Relaxed crystal structures

In2Ti2O7 (Fd-3m), relaxed in r2SCAN:
{"group": "Fd-3m", "origin": 2, "cell": {"a": 9.944}, "sites": [["In", "16c", 0, 0, 0], ["Ti", "16d", 0.5, 0.5, 0.5], ["O", "8a", 0.125, 0.125, 0.125], ["O", "48f", 0.4168, 0.125, 0.125]]}

Cd2Ta2O7 (Fd-3m), relaxed in r2SCAN:
{"group": "Fd-3m", "origin": 2, "cell": {"a": 10.391}, "sites": [["Cd", "16c", 0, 0, 0], ["Ta", "16d", 0.5, 0.5, 0.5], ["O", "8a", 0.125, 0.125, 0.125], ["O", "48f", 0.4321, 0.125, 0.125]]}
